Relaxed crystal structures

Hf2ZnC (Cmcm), relaxed in r2SCAN:
{"group": "Cmcm", "cell": {"a": 3.258, "b": 17.088, "c": 4.494}, "sites": [["Hf", "4c", 0, 0.1066, 0.25], ["Hf", "4c", 0, 0.2906, 0.25], ["Zn", "4c", 0, 0.4598, 0.25], ["C", "4c", 0, 0.6968, 0.25]]}

Hf2ZnC (P63/mmc), relaxed in r2SCAN:
{"group": "P6_3/mmc", "cell": {"a": 3.258, "c": 14.174}, "sites": [["Hf", "4f", "1/3", "2/3", 0.0892], ["Zn", "2d", "1/3", "2/3", 0.75], ["C", "2a", 0, 0, 0]]}

Hf2CdC (P63/mmc), relaxed in r2SCAN:
{"group": "P6_3/mmc", "cell": {"a": 3.281, "c": 15.048}, "sites": [["Hf", "4f", "1/3", "2/3", 0.0823], ["Cd", "2d", "1/3", "2/3", 0.75], ["C", "2a", 0, 0, 0]]}

Hf2CdC (Cmcm), relaxed in r2SCAN:
{"group": "Cmcm", "cell": {"a": 3.268, "b": 18.138, "c": 4.601}, "sites": [["Hf", "4c", 0, 0.117, 0.25], ["Hf", "4c", 0, 0.2881, 0.25], ["Cd", "4c", 0, 0.4563, 0.25], ["C", "4c", 0, 0.6999, 0.25]]}

Ta4CoC2 (Cmcm), relaxed in r2SCAN:
{"group": "Cmcm", "cell": {"a": 3.154, "b": 10.547, "c": 11.117}, "sites": [["Ta", "4a", 0, 0, 0], ["Ta", "4c", 0, 0.428, 0.25], ["Ta", "8f", 0, 0.2695, 0.6114], ["Co", "4c", 0, 0.109, 0.25], ["C", "8f", 0, 0.3642, 0.0622]]}

Ti4SiC2 (Cmcm), relaxed in r2SCAN:
{"group": "Cmcm", "cell": {"a": 3.14, "b": 10.388, "c": 10.898}, "sites": [["Ti", "4a", 0, 0, 0], ["Ti", "4c", 0, 0.4197, 0.25], ["Ti", "8f", 0, 0.2623, 0.6062], ["Si", "4c", 0, 0.1097, 0.25], ["C", "8f", 0, 0.365, 0.0606]]}

Zr3GaC2 (P63/mmc), relaxed in r2SCAN:
{"group": "P6_3/mmc", "cell": {"a": 3.345, "c": 19.485}, "sites": [["Zr", "2a", 0, 0, 0], ["Zr", "4f", "1/3", "2/3", 0.1333], ["Ga", "2b", 0, 0, 0.25], ["C", "4f", "1/3", "2/3", 0.5726]]}

Ti4SiC2 (P63/mmc), relaxed in r2SCAN:
{"group": "P6_3/mmc", "cell": {"a": 3.056, "c": 22.508}, "sites": [["Ti", "4e", 0, 0, 0.1595], ["Ti", "4f", "1/3", "2/3", 0.0563], ["Si", "2c", "1/3", "2/3", 0.25], ["C", "4f", "1/3", "2/3", 0.6076]]}

Ta4CoC2 (P63/mmc), relaxed in r2SCAN:
{"group": "P6_3/mmc", "cell": {"a": 3.092, "c": 22.96}, "sites": [["Ta", "4f", "1/3", "2/3", 0.0533], ["Ta", "4f", "1/3", "2/3", 0.6632], ["Co", "2c", "1/3", "2/3", 0.25], ["C", "4e", 0, 0, 0.108]]}
